Relaxed surfaces of Bi5Nb2O12 (C2/m)

Miller indices refer to the conventional cell with roughly a = 12.9 Å, b = 6.1 Å, c = 7.7 Å, beta = 107.4°. A slab's termination, or an adsorbate's site, needn't be the most stable one. Unless it was free, the lattice is the bulk crystal's, which may come from another functional.

A (11-1) slab (30 Bi, 12 Nb and 72 O atoms), relaxed in r2SCAN with the first 38 atoms held:
114
Lattice="8.8593 0 0 -3.7758 13.7154 0 0 0 27.6299" pbc="T T F"
Bi 6.514 1.164 12.065
Bi 4.626 8.021 12.065
O 2.762 6.755 12.312
O 0.874 13.613 12.312
O -0.61 3.283 12.391
O -0.637 6.185 12.382
O -2.498 10.141 12.391
O -2.525 13.043 12.382
Nb 6.877 4.677 12.565
Nb 4.99 11.534 12.565
O 2.067 2.494 12.969
O 5.485 3.149 12.985
O 5.408 5.917 12.959
O 0.179 9.352 12.969
O 3.598 10.006 12.985
O 3.52 12.775 12.959
Bi 3.451 4.614 13.101
Bi 1.563 11.472 13.101
Bi 2.839 0.382 13.815
Bi 0.951 7.24 13.815
Bi 0.34 3.008 14.529
Bi -1.548 9.866 14.529
O 7.165 4.473 14.645
O 5.277 11.331 14.645
O 7.242 1.705 14.671
O 1.724 5.128 14.661
O 5.354 8.562 14.671
O -0.164 11.986 14.661
Nb 5.773 2.945 15.065
Nb 3.885 9.803 15.065
O 4.428 1.437 15.247
O 4.401 4.339 15.239
O 2.54 8.294 15.247
O 2.513 11.196 15.239
O 1.029 0.867 15.318
O -0.859 7.725 15.318
Bi 6.136 6.458 15.565
Bi 4.248 13.316 15.565
O 0.842 6.64 7.153
O -1.046 13.498 7.153
Bi -0.502 4.435 7.561
Bi -2.39 11.292 7.561
O 0.367 2.172 7.789
O -1.521 9.03 7.789
O 3.251 2.528 7.869
O 1.363 9.385 7.869
Nb 2.021 1.203 8.02
O 6.603 3.33 7.968
Nb 0.133 8.06 8.019
O 4.715 10.187 7.968
O -1.576 6.288 8.313
O -3.464 13.146 8.313
Bi 7.327 0.736 8.382
Bi 5.439 7.594 8.382
O 4.301 5.67 8.792
O 2.414 12.528 8.792
Bi 4.9 3.568 9.206
Bi 3.012 10.425 9.205
O 0.147 4.775 9.632
O -1.741 11.632 9.632
O 2.157 0.82 9.942
Bi 2.491 6.243 9.87
O 0.269 7.677 9.943
Bi 0.603 13.101 9.87
O 5.67 1.25 10.026
O 3.782 8.108 10.026
O 8.268 0.695 10.392
Nb -1.148 6.096 10.397
O 6.38 7.553 10.392
Nb -3.036 12.954 10.397
O 6.376 4.611 10.631
O 4.488 11.468 10.631
O 2.756 4.282 10.879
O 0.868 11.14 10.879
Bi 1.13 2.837 10.972
Bi -0.758 9.695 10.972
Bi 2.661 4.785 16.658
Bi 0.773 11.643 16.658
O 1.035 3.34 16.751
O -0.853 10.197 16.751
O 6.274 3.011 16.999
O 4.386 9.869 16.999
O 6.27 0.069 17.237
Nb 4.939 1.526 17.233
O 4.382 6.927 17.237
Nb 3.051 8.384 17.233
O 6.98 6.372 17.604
O 5.092 13.23 17.604
O 1.634 6.802 17.687
O -0.254 13.66 17.687
Bi 1.299 1.379 17.76
Bi -0.588 8.237 17.76
O 3.644 2.847 17.998
O 1.756 9.705 17.998
Bi -1.109 4.054 18.424
Bi -2.997 10.912 18.424
O -0.511 1.952 18.838
O -2.399 8.809 18.838
Bi 7.211 0.028 19.248
Bi 5.323 6.886 19.248
O 5.367 1.334 19.317
O 3.479 8.191 19.317
Nb 1.77 6.419 19.61
Nb -0.118 13.277 19.611
O 6.047 4.292 19.662
O 4.159 11.15 19.662
O 0.54 5.094 19.761
O 3.424 5.45 19.841
O -1.348 11.952 19.761
O 1.536 12.308 19.841
Bi 4.293 3.187 20.069
Bi 2.405 10.045 20.069
O 2.949 0.982 20.476
O 1.061 7.839 20.477

A (310) slab (40 Bi, 16 Nb and 96 O atoms), relaxed in r2SCAN with the first 72 atoms held:
152
Lattice="12.3166 0 0 -5.2599 13.6487 0 0 0 29.8914" pbc="T T F"
O 12.125 0.113 12.269
O 3.337 6.938 12.269
O 1.644 3.602 12.364
O 5.172 10.427 12.364
Nb -1.657 5.181 12.47
O 7.459 6.708 12.5
Nb 1.871 12.005 12.47
O -1.33 13.532 12.5
O 5.809 3.35 12.562
O -2.979 10.174 12.562
Bi 5.326 5.809 12.941
Bi -3.462 12.634 12.941
Bi 3.729 2.583 13.035
Bi 7.258 9.407 13.035
O 6.716 0.213 13.175
O -2.073 7.038 13.175
Bi 7.858 2.305 13.256
O 9.001 4.397 13.337
Bi -0.93 9.129 13.256
O 0.213 11.221 13.337
Bi -0.329 2.027 13.477
Bi 3.199 8.851 13.477
Bi 1.602 5.625 13.571
Bi 5.131 12.449 13.571
O 9.907 1.26 13.95
O -0.53 4.726 14.012
Nb 8.586 6.253 14.042
O 1.119 8.085 13.95
O 2.998 11.551 14.012
Nb -0.203 13.078 14.042
O 1.756 1.008 14.148
O 5.285 7.832 14.148
O 3.591 4.497 14.243
O 7.12 11.321 14.243
O 4.469 1.256 14.916
O 7.997 8.081 14.916
O 6.79 5.659 14.975
O -1.999 12.483 14.975
O 7.667 2.418 15.648
O -1.121 9.243 15.648
O 9.502 5.907 15.743
O 0.714 12.732 15.743
Nb 2.673 0.662 15.849
Nb 6.202 7.486 15.849
O -0.528 2.189 15.879
O 1.351 5.655 15.941
O 3 9.013 15.879
O 4.88 12.479 15.941
Bi 9.656 1.29 16.32
Bi 0.868 8.114 16.32
Bi -0.729 4.888 16.414
Bi 2.799 11.712 16.414
O 2.258 2.518 16.554
Bi 3.4 4.61 16.635
O 5.786 9.343 16.554
Bi 6.929 11.434 16.635
O 4.543 6.702 16.716
O -4.245 13.526 16.716
Bi 7.529 4.332 16.856
Bi -1.259 11.156 16.856
Bi 5.933 1.106 16.95
Bi -2.856 7.93 16.95
O 5.449 3.565 17.33
O -3.339 10.39 17.33
O 3.8 0.207 17.391
Nb 0.599 1.734 17.421
O 7.328 7.031 17.391
Nb 4.127 8.558 17.421
O 9.615 3.313 17.527
O 0.826 10.137 17.527
O -0.867 6.802 17.622
O 2.662 13.626 17.622
O 3.248 0.961 8.386
O 4.532 3.613 8.424
O 6.777 7.786 8.387
O 8.061 10.437 8.424
Nb 3.118 2.628 9.098
Nb 6.647 9.453 9.098
O 7.817 4.473 9.194
O -0.162 4.911 9.185
O -0.97 11.297 9.194
O 3.366 11.736 9.185
O 10.325 0.775 9.467
O 1.537 7.6 9.467
O 1.142 2.485 9.593
O 4.67 9.31 9.593
Bi 9.758 3.426 9.697
Bi 0.971 10.25 9.697
Bi 8.349 0.178 9.794
Bi -0.439 7.002 9.794
Bi 3.368 6.692 10.004
Bi 6.896 13.517 10.004
Bi 6.113 3.448 10.097
O 2.534 4.734 10.052
Bi 7.706 6.461 10.123
Bi -2.676 10.273 10.097
O 6.062 11.558 10.051
Bi -1.082 13.286 10.123
Nb 0.729 4.028 10.609
O 5.744 5.539 10.59
Nb 4.257 10.853 10.609
O -3.044 12.363 10.59
O 3.903 2.18 10.694
O 9.817 5.415 10.701
O 7.432 9.004 10.694
O 1.029 12.24 10.701
O 8.38 2.343 10.934
O -0.407 9.167 10.935
O -0.997 3.263 11.435
O 2.531 10.088 11.435
O 0.183 5.957 11.558
O 3.712 12.782 11.558
O 11.075 0.958 18.333
O 2.287 7.782 18.333
O -0.061 3.652 18.457
O 3.468 10.476 18.457
O 2.877 4.572 18.957
O 6.407 11.396 18.957
O 1.442 1.499 19.19
O 7.356 4.735 19.197
O 4.97 8.324 19.19
O -1.433 11.56 19.197
O 5.515 1.376 19.301
Nb 10.53 2.886 19.282
O 9.043 8.201 19.301
Nb 1.742 9.711 19.282
Bi 3.552 0.454 19.768
O 8.725 2.181 19.84
Bi 5.146 3.467 19.795
Bi 7.081 7.278 19.769
O -0.063 9.005 19.84
Bi -3.642 10.291 19.795
Bi 7.891 0.223 19.888
Bi -0.897 7.047 19.888
Bi 2.91 6.737 20.097
Bi 6.438 13.561 20.097
Bi 1.5 3.489 20.194
Bi 5.029 10.314 20.194
O 10.117 4.43 20.299
O 1.329 11.254 20.298
O 0.934 6.14 20.425
O 4.462 12.964 20.424
O 11.421 2.004 20.706
O 3.441 2.442 20.697
O 2.633 8.828 20.706
O 6.97 9.267 20.697
Nb 8.141 4.286 20.793
Nb -0.647 11.111 20.793
O 6.726 3.303 21.467
O 8.011 5.954 21.505
O -2.061 10.127 21.467
O -0.778 12.778 21.505

A (11-2) slab (40 Bi, 16 Nb and 96 O atoms), relaxed in r2SCAN with the first 68 atoms held:
152
Lattice="12.3166 0 0 0.2562 14.2233 0 0 0 26.9668" pbc="T T F"
O 11.578 1.869 11.01
O 11.706 8.981 11.01
Nb 6.33 3.767 11.108
O 1.247 5.758 11.085
Nb 6.458 10.879 11.108
O 1.375 12.87 11.085
O 7.457 2.161 11.156
O 7.585 9.272 11.156
O 8.126 4.839 11.382
O 8.254 11.951 11.382
Bi 3.327 6.447 11.667
Bi 3.456 13.559 11.667
Bi 9.589 2.859 11.872
Bi 0.996 3.515 11.852
Bi 11.515 6.743 11.862
Bi 9.717 9.971 11.872
Bi 1.124 10.627 11.852
Bi 11.643 13.855 11.862
Bi 7.386 7.039 12.057
Bi 7.514 14.151 12.057
O 2.46 1.536 12.342
O 2.588 8.647 12.342
O 9.338 0.617 12.639
Nb 4.255 2.607 12.616
O 3.129 4.214 12.568
O 9.466 7.728 12.639
Nb 4.384 9.719 12.616
O 3.257 11.326 12.568
O 11.324 4.505 12.715
O 11.452 11.617 12.715
O 5.172 0.883 12.817
O 5.301 7.995 12.817
O 5.914 3.675 13.092
O 6.042 10.787 13.092
O 0.213 0.206 13.875
O 0.341 7.318 13.875
O 0.955 2.998 14.15
O 1.083 10.11 14.15
O 9.106 3.265 14.328
O 7.248 6.488 14.252
O 9.234 10.376 14.328
O 7.376 13.599 14.252
Nb 1.871 1.274 14.35
O 3.126 6.779 14.398
Nb 2 8.386 14.35
O 3.255 13.89 14.398
O 3.667 2.346 14.625
O 3.795 9.457 14.625
Bi 11.186 3.953 14.909
Bi 11.314 11.065 14.909
Bi 5.131 0.366 15.115
Bi 8.855 1.022 15.094
Bi 7.057 4.25 15.105
Bi 5.259 7.478 15.115
Bi 8.983 8.133 15.094
Bi 7.185 11.361 15.105
Bi 2.928 4.546 15.3
Bi 3.056 11.658 15.3
O 10.446 6.154 15.584
O 10.574 13.266 15.584
O 10.987 1.721 15.811
O 11.115 8.832 15.811
Nb 12.114 0.114 15.859
O 5.008 5.235 15.881
Nb 12.242 7.226 15.859
O 5.136 12.347 15.881
O 6.866 2.012 15.957
O 6.994 9.123 15.957
O 12.113 5.164 7.364
O 12.241 12.277 7.362
O 10.033 0.912 7.538
O 10.161 8.024 7.537
O 9.253 5.318 7.629
O 9.382 12.429 7.629
Nb 10.913 6.411 8.067
Nb 11.041 13.522 8.068
O 5.586 1.382 8.183
O 5.714 8.493 8.183
O 3.774 4.402 8.319
O 3.902 11.514 8.319
Bi 7.635 1.659 8.634
Bi 5.247 5.942 8.635
Bi 7.763 8.77 8.635
Bi 5.375 13.054 8.635
Bi 3.685 2.235 8.715
Bi 1.655 5.432 8.722
Bi 3.813 9.346 8.715
Bi 1.783 12.544 8.722
O 0.025 0.284 8.813
O 0.154 7.397 8.812
Bi 11.664 2.354 8.853
Bi 11.792 9.466 8.853
O 6.938 4.015 8.995
O 7.066 11.126 8.995
Nb 8.598 4.983 9.336
Nb 8.726 12.095 9.336
O 1.271 3.403 9.449
O 1.398 10.515 9.449
O 7.681 6.77 9.47
O 3.53 6.991 9.503
O 7.809 13.881 9.47
O 3.658 14.102 9.503
O 9.559 3.269 9.597
O 9.687 10.38 9.597
O 10.373 5.946 9.876
O 10.501 13.057 9.876
O 4.595 2.674 10.594
O 4.723 9.785 10.594
O 5.429 5.496 10.751
O 5.557 12.608 10.751
O 0.826 5.497 16.216
O 0.954 12.608 16.216
O 1.532 1.208 16.373
O 1.661 8.319 16.373
O 8.199 5.048 17.091
O 8.327 12.159 17.091
O 8.884 0.612 17.37
O 9.013 7.724 17.37
O 4.856 0.478 17.518
O 2.726 4.002 17.464
O 10.891 4.223 17.497
O 4.985 7.589 17.518
O 2.853 11.114 17.464
O 11.019 11.335 17.497
Nb 9.974 6.01 17.631
Nb 10.102 13.121 17.631
O 11.634 6.978 17.972
O 11.762 14.09 17.972
Bi 6.78 1.527 18.114
Bi 6.908 8.639 18.114
O 6.102 3.597 18.154
Bi 4.6 5.561 18.245
O 6.229 10.708 18.155
Bi 4.728 12.673 18.245
Bi 2.442 1.647 18.251
Bi 10.809 2.222 18.332
Bi 1.008 5.051 18.332
Bi 2.57 8.758 18.251
Bi 10.937 9.334 18.332
Bi 1.136 12.163 18.332
O 2.481 6.591 18.648
O 2.609 13.702 18.648
O 0.541 2.5 18.784
O 0.669 9.611 18.784
Nb 7.659 4.582 18.899
Nb 7.787 11.694 18.899
O 9.318 5.675 19.337
O 9.446 12.787 19.338
O 8.411 2.969 19.428
O 8.538 10.081 19.43
O 6.459 5.828 19.604
O 6.587 12.941 19.603

A (42-1) slab (30 Bi, 12 Nb and 72 O atoms, net moment 1.1 μB), relaxed in r2SCAN with the first 44 atoms held:
114
Lattice="8.8593 0 0 -1.1146 14.5846 0 0 0 28.202" pbc="T T F"
O 3.449 0.573 11.786
Bi 1.609 2.139 11.77
O 7.296 7.91 11.841
O 2.337 4.793 11.965
Bi 8.024 10.564 12.035
O 6.183 12.13 12.019
O 3.419 12.664 12.312
O 8.382 5.274 12.381
O 4.983 5.185 12.948
Nb -0.094 7.19 12.926
O 0.001 12.469 12.937
Bi 7.133 14.11 12.871
Bi 6.793 3.607 13.002
Nb 4.821 0.024 13.078
O 8.604 2.029 13.056
Bi 5.339 7.689 13.133
O 3.612 9.33 13.067
O 5.205 1.94 13.623
O 0.193 9.135 13.692
O 2.391 2.421 14.039
O 6.288 9.669 13.984
Bi 4.448 11.234 13.968
Bi 3.119 5.075 14.234
O 1.278 6.641 14.218
O 5.176 13.888 14.163
O 7.373 7.175 14.51
O 2.362 14.37 14.579
Nb 3.86 1.702 15.124
O 3.955 6.98 15.135
Bi 2.228 8.621 15.069
O -1.037 14.281 15.146
Bi 0.773 12.703 15.2
Bi 0.433 2.2 15.331
O 7.566 3.841 15.265
Nb 7.661 9.119 15.276
O 2.584 11.124 15.254
O -0.815 11.036 15.821
O 4.147 3.646 15.89
O 1.383 4.18 16.183
Bi 8.402 5.746 16.167
O 5.23 11.517 16.237
O 5.232 1.152 16.416
O 0.271 8.4 16.361
Bi 5.958 14.171 16.432
O 5.675 11.319 6.853
O 1.496 4.326 7.135
Bi 1.419 6.715 7.905
O 1.484 1.641 8.286
O 5.256 8.928 8.372
Nb 5.767 10.732 8.471
Bi 0.646 10.758 8.498
Nb 1.993 3.384 8.58
Bi -1.065 14.565 8.685
O 7.161 1.527 8.796
O 1.753 8.602 8.814
Bi 7.449 3.841 8.922
O 0.455 12.855 8.912
O 3.8 3.209 9.035
O 5.994 5.582 9.097
O 7.559 10.278 9.128
O -0.109 6.174 9.31
O 6.141 12.797 9.32
O 2.471 5.615 9.362
Bi 6.541 7.603 9.585
O 3.391 13.607 9.714
Bi 5.32 1.359 9.856
O 4.331 10.996 9.918
O 0.579 3.645 10.036
Bi 4.404 5.073 10.573
O 1.107 10.669 10.603
Nb 4.807 12.705 10.635
O 0.694 0.263 10.74
O 6.324 3.301 10.68
Bi 2.825 9.018 10.724
O 4.71 7.349 10.822
Bi 1.449 13.205 10.904
Nb 0.942 5.657 11.012
O 6.257 0.092 11.479
O 1.384 7.566 11.528
O 2.424 1.633 16.723
O 6.182 8.744 16.674
Nb 6.625 10.653 17.19
Bi 6.118 3.105 17.298
O 2.857 8.96 17.38
O 7.987 1.462 17.462
Bi 4.742 7.292 17.478
O 1.242 13.009 17.522
Nb 2.759 3.604 17.567
O 6.459 5.641 17.599
Bi 3.162 11.237 17.629
O 6.988 12.665 18.166
Bi 3.361 0.367 18.346
O 3.235 5.314 18.284
O 4.175 2.703 18.488
Bi 1.025 8.707 18.617
O 5.096 10.695 18.84
O 1.425 3.513 18.882
O 7.676 10.136 18.892
O 0.007 6.032 19.074
O 1.573 10.728 19.105
O 3.767 13.101 19.167
O 7.111 3.455 19.29
Bi 0.118 12.469 19.28
O 1.52 0.199 19.406
O 5.814 7.708 19.388
Bi 8.632 1.745 19.517
Nb 5.574 12.925 19.622
Nb 1.799 5.578 19.731
Bi 6.921 5.552 19.704
O 2.311 7.381 19.829
O 7.197 0.085 19.916
Bi 6.148 9.595 20.297
O 6.07 11.984 21.067
O 1.891 4.991 21.349

A (100) slab (20 Bi, 8 Nb and 48 O atoms), relaxed in r2SCAN:
76
Lattice="6.0503 0 0 0 15.365 0 0 0 25.7229" pbc="T T F"
Bi 0 3.751 7.604
Bi 0 11.433 7.603
Bi 0 7.14 7.756
Bi 0 14.822 7.756
O 1.422 2.094 7.858
O 4.628 2.094 7.858
O 1.422 9.776 7.858
O 4.628 9.776 7.858
O 1.388 5.629 8.224
O 4.663 5.629 8.224
O 1.388 13.312 8.224
O 4.663 13.312 8.224
O 0 0.437 9.643
O 3.025 0.405 9.631
O 0 8.119 9.643
O 3.025 8.088 9.631
Nb 1.649 1.859 9.717
Nb 4.401 1.859 9.717
Nb 1.649 9.541 9.717
Nb 4.401 9.541 9.717
O 0 3.295 9.764
Bi 3.025 5.639 9.788
O 0 10.978 9.764
Bi 3.025 13.322 9.788
O 3.025 3.314 9.911
O 3.025 10.997 9.911
O 1.418 1.768 11.678
O 4.632 1.768 11.678
O 1.419 9.451 11.678
O 4.632 9.451 11.678
O 1.518 5.585 11.771
O 4.533 5.585 11.771
O 1.518 13.267 11.771
O 4.533 13.267 11.771
Bi 0 3.97 12.182
Bi 0 11.652 12.182
Bi 0 7.632 12.254
Bi 0 15.315 12.254
Bi 3.025 1.687 13.541
Bi 3.025 5.707 13.469
Bi 3.025 9.369 13.541
Bi 3.025 13.389 13.469
O 1.507 0.072 13.951
O 4.543 0.072 13.951
O 1.607 3.889 14.044
O 4.444 3.889 14.044
O 1.507 7.755 13.952
O 4.543 7.755 13.952
O 1.607 11.571 14.044
O 4.444 11.571 14.044
O 0 2.342 15.812
O 0 10.025 15.811
Bi 0 0.017 15.935
Bi 0 7.7 15.935
O 3.025 2.361 15.959
Nb 1.376 3.798 16.006
Nb 4.674 3.798 16.006
O 3.025 10.044 15.959
Nb 1.376 11.48 16.006
Nb 4.674 11.48 16.006
O 3.025 5.22 16.08
O 0 5.252 16.092
O 0 12.934 16.092
O 3.025 12.903 16.08
O 1.638 0.028 17.499
O 4.413 0.028 17.499
O 1.638 7.71 17.499
O 4.413 7.71 17.499
O 1.603 3.563 17.865
O 4.447 3.563 17.865
O 1.603 11.245 17.865
O 4.448 11.245 17.865
Bi 3.025 6.199 17.967
Bi 3.025 13.882 17.967
Bi 3.025 1.906 18.119
Bi 3.025 9.588 18.119

A (31-1) slab (40 Bi, 16 Nb and 96 O atoms), relaxed in r2SCAN with the first 76 atoms held:
152
Lattice="8.8593 0 0 -3.1806 18.7153 0 0 0 29.3372" pbc="T T F"
O 0.772 0.759 11.674
O 2.337 5.448 11.669
O 3.612 10.117 11.674
O 5.176 14.805 11.669
O -0.477 6.013 11.96
Nb -0.094 8.004 12.04
O 2.362 15.371 11.96
Nb 2.745 17.362 12.04
Bi 1.609 2.822 12.103
Bi 5.339 8.537 12.124
Bi 4.448 12.18 12.103
Bi -0.681 17.895 12.124
O 6.213 0.716 12.328
O 0.193 10.074 12.328
O 3.449 1.304 12.487
O 4.983 6.06 12.533
O 6.288 10.662 12.487
O -1.037 15.418 12.533
Bi 6.793 4.539 12.956
Bi 0.773 13.896 12.956
O -0.256 3.017 13.379
O 1.278 7.773 13.425
O 2.584 12.375 13.379
O 4.117 17.131 13.425
O 7.373 8.362 13.583
O 1.353 17.719 13.583
Bi 8.248 0.541 13.787
Bi 3.119 6.255 13.808
Bi 2.228 9.898 13.787
Bi 5.958 15.613 13.808
Nb 4.821 1.074 13.872
Nb -1.199 10.431 13.872
O 5.205 3.064 13.951
O -0.815 12.422 13.951
O 2.391 3.63 14.242
O 3.955 8.319 14.237
O 5.23 12.988 14.242
O -2.065 17.676 14.237
O 6.291 0.629 15.095
O 7.566 5.298 15.1
O 0.271 9.987 15.095
O 1.546 14.656 15.1
O 3.477 1.194 15.386
O 6.316 10.552 15.386
Nb 3.86 3.185 15.466
Bi -0.457 7.361 15.529
Nb 6.699 12.543 15.466
Bi 2.382 16.719 15.529
Bi 0.433 3.718 15.55
Bi 3.273 13.076 15.55
O 4.147 5.255 15.754
O -1.873 14.613 15.754
O 1.383 5.843 15.913
O 4.222 15.201 15.913
O 0.077 1.242 15.959
O 2.917 10.599 15.959
Bi 4.727 9.078 16.382
Bi -1.293 18.435 16.382
O 6.538 7.556 16.805
O 0.518 16.914 16.805
O 5.232 2.954 16.851
O -0.788 12.312 16.851
O 2.468 3.543 17.009
O 5.307 12.9 17.009
Bi 7.073 1.437 17.234
Bi 6.182 5.079 17.213
Bi 1.053 10.794 17.234
Bi 0.162 14.437 17.213
Nb 2.755 5.612 17.298
Nb 5.594 14.97 17.298
O 3.139 7.603 17.377
O -2.881 16.961 17.377
O 7.909 3.5 17.663
O 0.325 8.169 17.668
O 1.889 12.857 17.663
O 3.164 17.526 17.668
O 1.59 3.433 7.04
O 4.429 12.79 7.04
O 5.831 5.717 8.532
O -0.188 15.075 8.532
Nb 2.143 3.429 8.679
Nb 4.982 12.786 8.679
Bi 7.486 4.151 8.788
Bi 6.66 7.656 8.79
Bi 1.466 13.509 8.788
Bi 0.64 17.013 8.79
O 2.366 5.496 9.031
O 5.206 14.853 9.031
O 4.043 3.282 9.082
O -0.566 6.197 9.116
O -1.977 12.64 9.082
O 2.273 15.554 9.116
O 7.3 1.621 9.319
O 1.752 1.652 9.29
O 1.281 10.979 9.319
O 4.592 11.01 9.29
Bi 0.136 0.255 9.599
Bi 2.976 9.613 9.599
O 0.537 3.944 9.984
O 4.767 7.768 9.955
O 3.377 13.301 9.984
O -1.253 17.126 9.955
Bi 4.348 5.467 10.153
Bi -1.672 14.825 10.153
Bi 5.475 1.823 10.345
Bi -0.545 11.18 10.345
Nb 0.981 5.987 10.447
Nb 3.82 15.345 10.447
O 1.261 7.969 10.529
O 4.1 17.326 10.529
O 6.368 3.802 10.675
O 7.288 8.427 10.745
O 0.348 13.16 10.675
O 1.268 17.785 10.745
O 4.232 5.189 18.592
O -1.787 14.547 18.592
O 2.313 0.456 18.662
O 5.153 9.814 18.662
O 1.401 5.648 18.808
O 4.24 15.005 18.808
Nb 1.68 7.629 18.891
Nb 4.52 16.987 18.891
Bi 3.206 2.436 18.992
Bi 6.046 11.794 18.992
Bi 7.173 8.15 19.185
Bi 1.153 17.507 19.185
O 8.144 0.315 19.353
O 6.753 5.848 19.383
O 2.124 9.673 19.353
O 0.734 15.206 19.383
Bi -0.314 4.003 19.739
Bi 2.525 13.361 19.739
O 1.381 2.638 20.019
O 6.929 2.606 20.048
O 0.909 11.964 20.047
O 4.22 11.995 20.019
O 3.227 7.42 20.222
O -2.792 16.777 20.222
O 4.638 0.977 20.255
O 0.295 8.121 20.306
O -1.382 10.334 20.255
O 3.134 17.478 20.307
Bi 1.196 0.108 20.549
Bi 4.86 5.961 20.547
Bi 4.035 9.465 20.549
Bi -1.159 15.318 20.547
Nb 6.538 0.83 20.659
Nb 0.518 10.188 20.658
O 5.689 7.899 20.805
O -0.331 17.257 20.805
O 7.091 0.826 22.298
O 1.071 10.184 22.297

A (111) slab (30 Bi, 12 Nb and 72 O atoms), relaxed in r2SCAN with the first 42 atoms held:
114
Lattice="11.8634 0 0 -3.7962 11.717 0 0 0 26.5105" pbc="T T F"
O 5.934 5.273 10.947
O -1.896 11.131 10.947
Bi 2.069 3.332 11.477
Bi 6.102 9.191 11.477
O 2.698 5.627 11.614
O 6.732 11.485 11.614
O 3.662 1.607 11.661
O 6.659 2.58 11.685
O -0.208 4.418 11.733
O 7.696 7.465 11.661
O -1.171 8.438 11.685
O 3.826 10.277 11.733
Bi 8.252 0.854 11.87
Bi 0.422 6.713 11.87
O 8.421 4.772 12.399
O 0.591 10.631 12.399
Nb 2.785 0.138 12.624
Nb 6.818 5.996 12.624
O 1.247 1.527 13.015
O 5.28 7.386 13.015
O 9.761 1.851 13.647
O 1.931 7.71 13.647
Bi 11.256 0.149 13.727
Bi 5.352 2.365 13.706
O 2.91 3.648 13.654
Bi 10.321 4.186 13.717
Bi 3.426 6.007 13.727
Bi -2.478 8.224 13.706
O 6.943 9.507 13.654
Bi 2.491 10.045 13.717
O 6.847 0.663 13.786
O 5.868 4.725 13.779
O -0.983 6.522 13.786
O -1.962 10.583 13.779
O 3.497 0.987 14.418
O 7.531 6.846 14.418
Nb 1.96 2.377 14.809
Nb 5.993 8.235 14.809
O 0.357 3.601 15.034
O 4.391 9.459 15.034
Bi 8.356 1.66 15.563
Bi 0.526 7.519 15.563
O 7.828 1.698 7.197
O -0.001 7.556 7.197
Bi 7.319 5.094 7.559
Bi -0.511 10.953 7.559
O 3.894 1.386 7.697
O 7.927 7.244 7.697
O 1.514 0.325 7.846
O 5.548 6.183 7.846
Bi 2.003 2.625 7.918
Bi 6.036 8.484 7.918
O 10.495 1.193 8.222
O 2.665 7.052 8.222
Nb 8.66 1.04 8.57
O 0.887 4.861 8.571
Nb 0.83 6.899 8.57
O 4.921 10.719 8.571
O 6.394 3.586 8.981
O -1.436 9.445 8.981
O 8.501 5.188 9.403
O 0.672 11.046 9.403
Bi 0.074 0.097 9.489
Bi 4.983 1.804 9.547
O 3.309 3.374 9.459
Bi 4.108 5.955 9.488
Bi 9.016 7.663 9.547
O 7.342 9.233 9.459
Bi -0.881 4.136 9.64
Bi 3.152 9.994 9.64
O 0.786 2.233 9.72
O 4.82 8.092 9.72
O 7.097 0.461 9.883
O -0.733 6.32 9.883
O 8.793 2.453 10.084
O 0.963 8.312 10.084
Nb 7.428 3.99 10.637
Nb -0.402 9.849 10.637
O 1.061 0.878 15.808
O 9.108 3.786 15.818
O 5.094 6.737 15.808
O 1.279 9.644 15.818
O 6.019 2.586 15.911
O -1.811 8.445 15.911
Bi 6.681 5.123 15.975
Bi -1.149 10.982 15.975
O 10.033 0.035 16.106
O 2.203 5.894 16.106
O 2.947 2.912 16.549
O 6.981 8.77 16.549
Nb 1.224 4.06 16.812
Nb 5.258 9.918 16.812
O -0.463 5.573 17.021
O 3.571 11.431 17.021
O 4.252 0.197 17.419
O 8.286 6.056 17.419
Bi 11.598 0.512 17.63
Bi 4.751 2.435 17.61
O 5.064 4.701 17.567
Bi 3.768 6.371 17.63
Bi 8.784 8.294 17.61
O -2.766 10.559 17.567
Bi 9.607 4.403 17.814
Bi 1.777 10.262 17.814
O 0.138 3.065 17.861
O 4.171 8.924 17.861
O 8.616 2.08 18.086
O 0.786 7.939 18.086
Nb 8.272 0.326 18.642
Nb 0.442 6.185 18.642
O 2.048 5.125 18.692
O 6.081 10.984 18.692
O 7.025 0.076 19.856
O -0.805 5.935 19.856

A (110) slab (20 Bi, 8 Nb and 48 O atoms, net moment 0.2 μB), relaxed in r2SCAN with the first 26 atoms held:
76
Lattice="8.8593 0 0 0.9514 11.8252 0 0 0 25.7108" pbc="T T F"
Bi 1.609 0.809 11.166
Bi 4.294 3.886 11.216
Bi 6.514 6.721 11.166
Bi 9.199 9.799 11.216
Nb 0.867 4.272 11.594
Nb 5.773 10.184 11.594
O 8.604 0.229 12.319
O 2.337 3.2 12.334
O 4.65 6.141 12.319
O 7.242 9.113 12.334
O 1.251 5.848 12.812
O 6.156 11.761 12.812
Bi 6.793 1.714 12.855
O 8.382 3.492 12.899
Bi 2.839 7.627 12.855
O 4.428 9.405 12.899
O 2.391 0.228 13.377
O 4.983 3.199 13.392
O 7.296 6.141 13.377
O 1.029 9.112 13.392
Nb 8.765 5.069 14.117
Nb 4.811 10.982 14.117
Bi 3.119 2.619 14.545
Bi 5.339 5.454 14.494
Bi 8.024 8.532 14.545
Bi 1.385 11.367 14.494
O 6.354 7.689 7.537
Bi 4.857 5.881 7.649
O 0.585 3.549 7.661
O 3.555 4.024 7.692
O 6.437 10.618 7.667
O 3.245 7.126 8.053
O 7.33 1.311 8.307
Nb 2.142 3.32 8.624
Nb 6.847 9.07 8.589
Bi 5.518 0.602 8.99
Bi 7.644 3.239 9.008
O 2.704 1.649 9.085
Bi 1.387 6.764 9.054
Bi 3.305 9.736 9.13
O 8.584 8.59 9.164
O 5.442 5.465 9.649
O 1.789 10.994 9.921
O 2.226 4.813 10.017
O 5.542 8.693 10.006
O 0.472 2.719 10.245
O 7.248 10.826 10.225
O 2.256 8.248 10.371
O 4.38 11.013 10.488
O 8.449 5.369 10.591
O 6.126 2.361 10.804
O 3.507 6.979 14.907
O 1.184 3.971 15.119
O 6.204 10.153 15.223
O 7.377 1.093 15.34
O 9.16 6.622 15.465
O 3.336 10.34 15.486
O 4.09 0.648 15.704
O 7.407 4.527 15.694
O 8.795 10.172 15.79
O 4.191 3.876 16.061
O 1.049 0.751 16.547
O 6.928 7.692 16.626
Bi 7.279 11.43 16.58
Bi 8.245 2.577 16.657
Bi 1.989 6.102 16.702
Bi 4.114 8.739 16.721
Nb 2.786 0.271 17.122
Nb 7.491 6.021 17.087
O 2.302 8.03 17.404
O 6.388 2.215 17.658
O 6.077 5.317 18.019
O 9.048 5.792 18.05
O 4.147 10.548 18.044
Bi 4.776 3.459 18.061
O 3.278 1.651 18.174
